Relaxed structures from a DFT study of the N vacancy at the threading mixed (a+c) dislocation in GaN (P63mc)

They can include metastable forms and reference structures, such as a clean host or a free molecule. Learned potentials proposed many of the starting structures, and made any amorphous part.

The defect in the dipole's cell (Ga336N335, charge +3), relaxed in r2SCAN:
671
Lattice="19.2073 -19.3712 2.4399 18.9034 19.3712 -3.2153 0 0 10.3674" pbc="T T T"
N 21.718 9.22 -1.778
N 16.988 11.966 -1.839
N 20.187 11.98 -1.751
N 23.347 12.002 -1.799
N 15.541 14.798 -1.775
N 18.754 14.757 -1.649
N 21.933 14.765 -1.637
Ga 28.036 7.48 -1.531
Ga 13.711 10.094 -1.492
Ga 15.305 7.256 -1.354
Ga 26.451 10.184 -1.387
N 20.623 17.535 -1.434
N 17.439 17.554 -1.449
Ga 15.391 12.902 -1.266
Ga 24.907 7.448 -1.214
Ga 16.915 10.09 -1.248
Ga 23.303 10.171 -1.185
Ga 24.945 12.928 -1.194
Ga 26.609 4.754 -1.147
Ga 18.551 7.339 -1.129
Ga 21.751 7.4 -1.087
Ga 20.124 10.131 -1.141
Ga 18.6 12.887 -1.111
Ga 21.788 12.911 -1.088
Ga 17.192 15.677 -0.983
Ga 20.322 4.618 -0.91
Ga 23.484 4.683 -0.944
Ga 20.379 15.671 -0.934
Ga 28.595 2.126 -0.819
Ga 35.325 0.95 -0.666
Ga 32.163 1.226 -0.689
Ga 25.39 2.008 -0.699
Ga 19.078 18.443 -0.719
Ga 19.129 1.824 -0.619
Ga 22.271 1.889 -0.629
N 32.597 4.826 -0.431
Ga 21.043 -0.92 -0.288
Ga 24.159 -0.854 -0.319
Ga 27.048 -0.537 -0.254
N 7.075 4.641 -0.267
Ga 34.164 3.774 -0.152
Ga 12.85 0.531 -0.124
N 10.355 4.567 -0.092
Ga 9.879 0.84 0.035
Ga 3.561 0.92 0.047
Ga 6.727 0.914 0.041
N 8.863 7.391 -0.03
Ga 26.305 -3.616 0.096
N 29.522 4.85 0.226
N 10.533 10.186 0.161
N 31.546 -4.537 0.329
Ga 16.805 -3.801 0.314
Ga 5.438 3.694 0.268
Ga 8.65 3.658 0.344
N 12.123 7.303 0.257
Ga 28.086 -6.353 0.441
N 13.733 4.386 0.43
N 27.966 7.5 0.409
Ga 7.207 6.462 0.475
N 13.737 10.14 0.476
Ga 29.837 -3.682 0.59
Ga 11.928 3.56 0.574
Ga 31.197 4.268 0.634
N 15.335 7.259 0.617
N 26.402 10.201 0.557
N 12.213 -4.763 0.715
Ga 10.427 6.396 0.671
N 24.885 7.433 0.731
N 16.925 10.105 0.716
N 15.386 12.938 0.696
Ga 15.409 -6.584 0.823
N 30.253 -1.588 0.836
N 26.582 4.711 0.794
N 18.567 7.322 0.832
N 20.117 10.134 0.815
N 23.277 10.176 0.764
N 18.58 12.91 0.847
N 24.895 12.958 0.754
Ga 31.358 -6.447 0.878
N 17.127 4.492 0.935
Ga 29.593 6.669 0.856
N 21.756 7.38 0.866
Ga 12.091 9.171 0.919
N 21.753 12.933 0.864
N 33.457 -1.722 0.96
N 20.358 4.58 1.049
N 23.513 4.635 1.005
Ga 13.678 6.266 1.048
Ga 28.016 9.31 1.042
N 17.132 15.709 0.975
N 20.325 15.704 1.021
N 28.709 2.038 1.131
Ga 13.729 12.001 1.144
N 7.556 -7.374 1.221
Ga 13.856 -4.054 1.176
Ga 15.297 9.14 1.224
N 19.02 18.484 1.234
Ga 12.285 -6.572 1.32
N 9.23 -4.656 1.255
Ga 33.194 -3.616 1.301
N 35.311 0.99 1.289
N 32.067 1.165 1.255
N 19.171 1.777 1.339
N 22.336 1.841 1.327
N 25.508 1.896 1.253
Ga 26.492 6.567 1.296
Ga 24.878 9.27 1.329
N 16.012 1.632 1.354
Ga 28.18 3.886 1.369
Ga 16.959 6.383 1.419
Ga 18.523 9.188 1.418
Ga 16.959 11.958 1.38
Ga 23.346 12.004 1.435
Ga 15.472 14.764 1.441
Ga 10.698 -9.221 1.479
N 6.165 -4.598 1.487
Ga 23.363 6.5 1.512
Ga 21.72 9.233 1.454
Ga 20.171 11.975 1.476
N 11.202 -1.98 1.559
N 24.252 -0.909 1.63
N 27.396 -0.804 1.589
Ga 15.587 3.504 1.585
Ga 20.189 6.451 1.552
Ga 18.719 14.736 1.574
Ga 21.911 14.751 1.593
N 8.056 -1.842 1.679
N 14.766 -1.37 1.701
N 17.91 -1.06 1.724
N 21.091 -0.961 1.667
Ga 35.116 -0.893 1.719
Ga 31.943 -0.766 1.711
Ga 18.8 3.649 1.747
Ga 25.118 3.771 1.672
Ga 9.17 -6.491 1.766
Ga 10.835 -3.817 1.841
N 4.891 -1.825 1.756
N 12.833 0.568 1.806
Ga 21.983 3.711 1.768
N 34.096 3.789 1.778
Ga 17.412 17.52 1.77
Ga 20.595 17.512 1.792
N 19.897 -3.748 2.027
N 23.067 -3.702 1.969
N 3.581 0.945 2.002
N 6.75 0.945 1.995
N 9.895 0.886 1.987
Ga 23.959 0.974 2.047
Ga 27.181 1.127 1.999
N 23.061 -14.723 2.125
Ga 7.771 -3.7 2.126
N 26.309 -3.655 2.052
Ga 17.665 0.827 2.105
Ga 20.797 0.915 2.081
Ga 30.467 1.944 2.082
Ga 33.798 1.921 2.066
N 19.888 -14.726 2.178
N 21.642 -6.483 2.203
N 24.843 -6.445 2.214
N 5.461 3.723 2.226
N 21.63 -11.978 2.272
N 24.828 -11.965 2.27
N 23.28 -9.216 2.281
N 16.787 -3.883 2.251
Ga 4.639 -3.684 2.25
Ga 28.959 -1.822 2.335
Ga 14.654 0.572 2.25
N 8.681 3.701 2.307
N 16.768 -14.67 2.358
N 18.473 -11.973 2.417
N 20.101 -9.247 2.36
N 26.496 -9.198 2.362
N 18.49 -6.537 2.371
N 28.075 -6.43 2.403
Ga 19.553 -1.885 2.443
Ga 22.706 -1.835 2.395
Ga 25.849 -1.784 2.393
Ga 12.878 -1.4 2.404
Ga 9.705 -1.001 2.384
Ga 6.519 -0.926 2.449
N 31.045 3.797 2.433
N 7.231 6.49 2.436
Ga 19.598 -18.457 2.51
N 29.616 -3.73 2.482
Ga 16.392 -2.039 2.531
Ga 3.345 -0.921 2.486
N 11.961 3.595 2.534
N 16.949 -9.252 2.604
N 10.461 6.426 2.637
Ga 21.47 -15.686 2.717
N 15.35 -11.92 2.72
Ga 21.506 -4.621 2.703
Ga 24.69 -4.577 2.706
Ga 11.562 1.694 2.722
Ga 2.034 1.845 2.725
Ga 8.381 1.817 2.731
Ga 5.206 1.852 2.712
Ga 18.332 -15.685 2.816
N 15.352 -6.559 2.762
N 31.367 -6.363 2.829
Ga 32.697 4.671 2.843
N 29.545 6.561 2.792
Ga 20.063 -12.922 2.932
Ga 23.222 -12.909 2.86
Ga 21.703 -10.153 2.945
Ga 24.877 -10.13 2.938
Ga 23.249 -7.367 2.869
Ga 18.4 -4.683 2.858
Ga 27.945 -4.578 2.932
N 12.118 9.185 2.891
N 13.796 -9.233 2.992
Ga 20.099 -7.41 2.955
Ga 26.446 -7.347 2.956
N 13.739 -3.779 2.996
Ga 7.095 4.611 2.955
N 13.734 6.286 3.025
N 27.973 9.263 2.981
Ga 18.558 -10.165 3.109
Ga 28.085 -10.132 3.084
Ga 10.356 4.522 3.121
N 13.732 12.041 3.115
Ga 16.942 -12.889 3.153
N 12.209 -11.881 3.176
Ga 16.98 -7.435 3.227
Ga 29.691 -7.321 3.236
N 33.103 -3.586 3.247
N 26.447 6.509 3.237
Ga 8.849 7.369 3.187
N 15.318 9.153 3.193
N 12.223 -6.521 3.26
Ga 15.327 -4.72 3.322
N 28.094 3.771 3.311
N 24.854 9.246 3.274
N 16.967 11.981 3.346
Ga 15.427 -10.125 3.427
N 10.64 -9.195 3.421
N 16.982 6.369 3.383
N 18.533 9.188 3.378
N 21.715 9.221 3.406
Ga 10.494 10.169 3.376
N 20.179 11.983 3.433
N 23.343 12.003 3.385
N 15.473 14.822 3.409
Ga 31.349 -4.482 3.457
N 15.535 3.512 3.527
Ga 29.67 4.803 3.501
N 20.181 6.427 3.508
N 23.335 6.464 3.46
Ga 12.079 7.275 3.466
N 18.734 14.761 3.534
N 21.926 14.766 3.546
Ga 13.856 -12.75 3.562
N 25.057 3.715 3.613
Ga 13.849 -7.433 3.656
N 9.108 -6.454 3.709
N 35.061 -0.845 3.669
N 31.98 -0.642 3.651
N 18.764 3.617 3.705
N 21.94 3.665 3.72
Ga 13.754 4.399 3.659
Ga 28.033 7.483 3.656
Ga 13.692 10.124 3.677
N 20.62 17.536 3.748
N 17.435 17.56 3.729
Ga 12.273 -10.08 3.846
N 10.741 -3.736 3.775
Ga 15.299 7.266 3.826
Ga 26.45 10.184 3.798
N 27.048 1.056 3.92
N 30.278 1.409 3.901
Ga 16.906 10.1 3.933
Ga 15.362 12.923 3.91
Ga 12.358 -4.718 3.962
N 20.745 0.863 4.033
N 23.89 0.917 3.998
N 33.807 2.049 4.011
Ga 26.603 4.753 4.036
Ga 24.904 7.449 3.97
Ga 20.12 10.133 4.042
Ga 23.301 10.172 3.998
Ga 24.943 12.929 3.99
Ga 10.715 -7.398 4.112
N 7.702 -3.652 4.072
Ga 33.41 -1.771 4.147
N 17.618 0.784 4.054
Ga 17.076 4.544 4.147
Ga 18.547 7.343 4.053
Ga 21.75 7.4 4.096
Ga 18.59 12.891 4.07
Ga 21.784 12.912 4.095
N 4.579 -3.645 4.201
N 28.858 -1.658 4.244
N 14.615 0.543 4.183
Ga 23.485 4.678 4.237
Ga 17.168 15.686 4.187
Ga 20.37 15.672 4.247
N 22.654 -1.885 4.347
N 25.789 -1.822 4.337
N 12.825 -1.331 4.339
N 9.645 -0.949 4.343
Ga 20.32 4.618 4.273
N 19.502 -1.942 4.397
N 3.285 -0.88 4.44
N 6.457 -0.879 4.405
Ga 28.568 2.14 4.372
N 19.606 -18.428 4.466
Ga 7.578 -7.366 4.463
Ga 9.258 -4.68 4.5
N 16.391 -2.119 4.481
Ga 30.258 -0.47 4.529
Ga 35.324 0.947 4.517
Ga 32.197 1.215 4.504
Ga 25.405 1.974 4.476
Ga 19.08 18.447 4.461
Ga 15.981 1.707 4.577
Ga 19.127 1.825 4.563
Ga 22.272 1.885 4.551
N 21.481 -15.662 4.671
N 21.458 -4.661 4.655
Ga 6.156 -4.611 4.724
N 24.662 -4.603 4.664
N 11.499 1.78 4.68
N 1.98 1.886 4.678
N 5.158 1.894 4.667
N 8.34 1.868 4.688
N 18.32 -15.661 4.765
N 23.231 -12.888 4.815
N 23.237 -7.377 4.824
N 18.325 -4.744 4.804
Ga 11.147 -2.069 4.792
Ga 27.257 -0.703 4.758
N 32.55 4.762 4.768
N 20.049 -12.908 4.882
N 21.691 -10.149 4.896
N 24.89 -10.116 4.897
N 20.057 -7.432 4.903
N 26.463 -7.335 4.925
N 27.914 -4.551 4.885
Ga 8.024 -1.876 4.906
Ga 14.733 -1.289 4.938
Ga 17.875 -0.998 4.946
Ga 21.038 -0.92 4.894
Ga 24.174 -0.861 4.87
N 7.075 4.646 4.918
Ga 4.863 -1.848 4.984
Ga 34.157 3.759 5.034
N 16.893 -12.892 5.096
N 18.518 -10.173 5.054
N 28.112 -10.113 5.05
Ga 12.848 0.533 5.06
N 10.354 4.571 5.092
Ga 18.072 -17.523 5.22
N 16.909 -7.475 5.17
N 29.716 -7.294 5.212
Ga 23.009 -3.674 5.193
Ga 9.878 0.841 5.219
Ga 3.559 0.92 5.23
Ga 6.726 0.915 5.224
N 8.865 7.404 5.155
N 15.21 -4.813 5.26
Ga 19.865 -3.712 5.26
Ga 26.204 -3.615 5.264
N 10.537 10.22 5.348
Ga 19.941 -14.763 5.413
Ga 23.099 -14.752 5.355
N 15.359 -10.169 5.368
Ga 21.629 -6.464 5.436
Ga 24.808 -6.427 5.44
N 31.297 -4.412 5.435
N 29.557 4.819 5.434
N 12.121 7.311 5.44
N 13.754 -12.869 5.502
Ga 21.658 -11.993 5.505
Ga 24.838 -11.978 5.497
Ga 23.28 -9.214 5.51
Ga 16.799 -3.801 5.498
Ga 29.495 -3.647 5.546
Ga 5.438 3.696 5.452
Ga 8.649 3.661 5.528
Ga 16.833 -14.742 5.591
Ga 20.121 -9.245 5.596
Ga 26.478 -9.196 5.588
N 13.773 -7.476 5.595
Ga 18.503 -6.513 5.613
Ga 28.023 -6.397 5.646
N 13.729 4.389 5.611
N 27.979 7.489 5.594
N 13.741 10.133 5.649
Ga 18.518 -12.001 5.655
Ga 7.209 6.469 5.659
N 26.407 10.196 5.741
N 12.209 -10.13 5.785
Ga 16.989 -9.27 5.849
Ga 11.926 3.562 5.758
N 15.335 7.258 5.798
N 12.212 -4.763 5.899
Ga 31.186 4.093 5.879
Ga 10.426 6.401 5.855
N 24.885 7.435 5.914
N 16.926 10.103 5.898
N 23.278 10.176 5.947
N 15.4 12.942 5.881
N 24.898 12.956 5.938
Ga 15.402 -11.977 5.97
Ga 15.406 -6.584 6.007
Ga 31.302 -6.341 5.994
N 26.582 4.718 5.977
Ga 29.608 6.644 6.041
N 18.566 7.322 6.015
N 21.753 7.383 6.049
N 20.118 10.134 5.998
N 18.587 12.911 6.03
N 21.756 12.933 6.048
N 10.65 -7.425 6.05
N 33.438 -1.685 6.117
N 17.125 4.492 6.118
Ga 12.09 9.178 6.103
N 17.176 15.721 6.149
Ga 13.852 -9.26 6.236
N 20.352 4.582 6.232
N 23.502 4.645 6.186
Ga 13.677 6.267 6.231
Ga 28.021 9.301 6.224
N 20.339 15.706 6.202
N 28.623 2.058 6.304
Ga 13.77 11.959 6.327
Ga 12.28 -11.914 6.418
N 7.554 -7.373 6.405
N 9.229 -4.657 6.439
Ga 13.854 -4.054 6.362
Ga 33.11 -3.566 6.44
N 32.237 1.348 6.438
N 25.45 1.929 6.433
Ga 15.303 9.131 6.407
N 19.037 18.489 6.416
Ga 12.284 -6.572 6.504
N 30.299 -0.418 6.452
N 35.335 1.012 6.481
N 16.008 1.632 6.537
N 19.162 1.778 6.522
N 22.315 1.847 6.508
Ga 26.495 6.57 6.477
Ga 24.879 9.271 6.513
Ga 28.178 3.89 6.563
Ga 16.959 6.381 6.602
Ga 18.525 9.186 6.602
Ga 21.721 9.234 6.638
Ga 16.974 11.95 6.564
Ga 23.349 12.003 6.619
Ga 15.566 14.76 6.628
Ga 10.698 -9.221 6.664
N 6.162 -4.598 6.671
N 11.2 -1.98 6.743
N 27.252 -0.716 6.733
Ga 20.187 6.452 6.735
Ga 23.36 6.506 6.694
Ga 20.177 11.973 6.66
N 24.216 -0.895 6.827
Ga 15.587 3.503 6.77
Ga 25.105 3.789 6.847
Ga 18.745 14.735 6.759
Ga 21.92 14.751 6.777
Ga 9.169 -6.491 6.95
N 4.89 -1.825 6.939
N 8.055 -1.842 6.862
N 14.762 -1.373 6.885
N 17.903 -1.061 6.908
N 21.074 -0.96 6.852
Ga 35.129 -0.875 6.892
Ga 32.11 -0.578 6.943
Ga 18.797 3.649 6.931
Ga 21.976 3.714 6.95
Ga 10.834 -3.817 7.024
N 12.832 0.568 6.989
N 34.131 3.852 6.97
Ga 17.442 17.525 6.96
Ga 20.607 17.513 6.977
Ga 28.925 -1.48 7.067
Ga 27.093 1.156 7.13
Ga 30.36 1.547 7.109
N 18.019 -17.474 7.172
N 19.887 -3.751 7.212
N 23.044 -3.701 7.151
N 26.233 -3.617 7.225
N 3.584 0.945 7.185
N 6.75 0.945 7.179
N 9.894 0.886 7.17
Ga 23.93 0.983 7.224
N 23.061 -14.72 7.31
Ga 7.77 -3.7 7.31
Ga 17.66 0.826 7.289
Ga 20.785 0.916 7.263
Ga 33.852 2.002 7.273
N 19.884 -14.727 7.362
N 21.64 -6.484 7.388
N 24.842 -6.431 7.4
N 16.782 -3.886 7.436
Ga 4.635 -3.684 7.433
Ga 14.652 0.571 7.434
N 5.464 3.724 7.41
N 16.756 -14.679 7.535
N 21.629 -11.978 7.456
N 24.833 -11.954 7.456
N 20.099 -9.25 7.544
N 23.282 -9.213 7.465
N 29.35 -3.237 7.455
N 8.681 3.701 7.491
N 18.467 -11.979 7.6
N 26.509 -9.161 7.553
N 18.486 -6.542 7.556
N 28.102 -6.307 7.613
Ga 19.544 -1.887 7.626
Ga 22.689 -1.834 7.57
Ga 25.83 -1.752 7.552
Ga 12.876 -1.399 7.587
Ga 9.704 -1.001 7.567
Ga 6.518 -0.926 7.632
N 7.234 6.493 7.619
Ga 19.597 -18.459 7.693
Ga 16.387 -2.041 7.715
Ga 3.344 -0.921 7.668
N 11.961 3.594 7.717
N 31.047 3.718 7.703
N 16.942 -9.262 7.79
N 10.462 6.426 7.821
Ga 21.469 -15.685 7.901
N 15.331 -11.944 7.909
N 15.351 -6.563 7.946
Ga 21.497 -4.622 7.887
Ga 24.674 -4.562 7.892
Ga 11.561 1.694 7.906
Ga 2.039 1.847 7.909
Ga 8.381 1.817 7.915
Ga 5.207 1.852 7.896
Ga 18.327 -15.686 7.997
Ga 23.224 -12.904 8.044
N 31.397 -6.333 7.985
Ga 18.395 -4.687 8.043
Ga 32.674 4.684 8.011
N 29.545 6.556 7.976
Ga 20.061 -12.922 8.116
Ga 21.704 -10.151 8.128
Ga 24.886 -10.112 8.122
Ga 20.098 -7.413 8.138
Ga 23.253 -7.363 8.052
Ga 26.468 -7.292 8.142
Ga 27.947 -4.391 8.084
Ga 7.096 4.613 8.139
N 12.127 9.18 8.074
N 13.793 -9.238 8.175
N 13.738 -3.782 8.181
N 13.737 6.281 8.209
N 27.974 9.261 8.164
Ga 16.935 -12.896 8.336
Ga 18.556 -10.168 8.292
Ga 28.091 -10.114 8.267
Ga 10.356 4.521 8.304
N 13.779 11.992 8.295
N 12.206 -11.888 8.355
Ga 16.976 -7.443 8.41
Ga 29.701 -7.277 8.417
N 12.223 -6.524 8.443
N 33.212 -3.555 8.413
N 26.449 6.507 8.421
Ga 8.85 7.371 8.37
N 15.332 9.135 8.377
Ga 15.325 -4.724 8.507
N 28.09 3.752 8.508
N 24.856 9.245 8.458
Ga 15.418 -10.141 8.61
N 10.643 -9.199 8.605
N 16.987 6.363 8.567
N 23.336 6.466 8.644
N 18.54 9.181 8.562
Ga 10.5 10.163 8.558
Ga 13.83 -12.798 8.744
N 15.538 3.51 8.712
Ga 29.68 4.779 8.652
N 20.184 6.425 8.691
Ga 12.082 7.27 8.65
Ga 13.848 -7.438 8.839
Ga 31.737 -4.657 8.82
N 35.099 -0.837 8.848
N 25.056 3.727 8.795
Ga 13.756 4.397 8.844
N 9.11 -6.456 8.892
N 32.111 -0.616 8.868
N 18.768 3.615 8.889
N 21.943 3.666 8.904
Ga 12.273 -10.09 9.03
N 10.742 -3.737 8.959
N 30.207 1.231 9.04
Ga 12.357 -4.721 9.145
N 27.052 1.072 9.106
N 17.621 0.783 9.239
N 20.75 0.862 9.218
N 23.898 0.924 9.185
N 33.791 2.066 9.235
Ga 10.716 -7.402 9.295
N 7.705 -3.653 9.255
Ga 17.079 4.541 9.333
N 4.585 -3.646 9.384
Ga 33.492 -1.776 9.377
N 14.617 0.541 9.366
N 22.668 -1.89 9.528
N 25.861 -1.815 9.517
N 12.827 -1.332 9.523
N 9.647 -0.95 9.526
N 19.616 -18.426 9.649
Ga 7.581 -7.369 9.646
N 19.51 -1.942 9.582
N 3.292 -0.88 9.622
N 6.46 -0.88 9.588
Ga 30.372 -0.617 9.611
Ga 9.259 -4.682 9.683
N 16.395 -2.118 9.666
N 21.48 -4.656 9.842
Ga 15.983 1.705 9.761
N 18.33 -15.65 9.948
N 21.486 -15.66 9.854
Ga 6.16 -4.612 9.907
N 24.724 -4.578 9.859
N 11.501 1.779 9.864
N 1.981 1.886 9.862
N 5.159 1.893 9.851
N 8.341 1.866 9.871
N 23.237 -12.883 9.998
N 23.256 -7.365 10.008
N 18.334 -4.741 9.988
Ga 11.149 -2.07 9.976
N 20.056 -12.902 10.066
N 21.699 -10.142 10.08
N 24.903 -10.1 10.08
N 20.066 -7.426 10.086
N 26.506 -7.29 10.105
N 28.126 -4.397 10.078
Ga 8.026 -1.877 10.089
Ga 14.736 -1.29 10.123
Ga 17.88 -0.999 10.13
N 18.526 -10.164 10.237
N 28.12 -10.108 10.232
Ga 4.868 -1.848 10.168
N 16.906 -12.87 10.278
Ga 18.088 -17.514 10.402
N 16.914 -7.471 10.353
N 29.758 -7.291 10.387
N 15.215 -4.812 10.445
Ga 19.877 -3.712 10.443
Ga 23.04 -3.675 10.381
Ga 23.103 -14.748 10.538
Ga 19.949 -14.757 10.596
N 15.362 -10.162 10.551
Ga 21.64 -6.46 10.62
Ga 24.831 -6.415 10.624
N 13.755 -12.853 10.681
Ga 21.664 -11.987 10.688
Ga 24.843 -11.97 10.679
Ga 23.289 -9.206 10.694
Ga 16.856 -14.712 10.782
Ga 18.528 -11.989 10.839
Ga 20.128 -9.238 10.78
Ga 26.494 -9.178 10.768
N 13.775 -7.474 10.779
Ga 18.508 -6.511 10.795
N 12.209 -10.129 10.97
Ga 16.993 -9.266 11.03
Ga 15.403 -11.971 11.145
N 10.651 -7.425 11.234
Ga 13.852 -9.26 11.419
Ga 12.277 -11.915 11.6
N 18.018 -17.469 12.357
